Relaxed structures: HgReF6

In HgReF6, every Re atom was replaced by W or Pt. Each began in the structure of HgReF6, and the atoms and the lattice relaxed within its symmetry.

HgReF6 (R-3), spin-polarized, relaxed in PBEsol (GPAW) (doubtful):
{"group": "R-3", "cell": {"a": 5.637, "c": 16.466}, "sites": [["F", "18f", 0.0251, 0.5077, 0.1013], ["Hg", "3a", 0, 0, 0], ["Re", "3b", 0, 0, 0.5]]}

HgPtF6 (R-3), relaxed in AM05 (VASP):
{"group": "R-3", "cell": {"a": 5.271, "c": 14.801}, "sites": [["F", "18f", 0.0134, 0.3062, 0.4232], ["Hg", "3a", 0, 0, 0], ["Pt", "3b", 0, 0, 0.5]]}
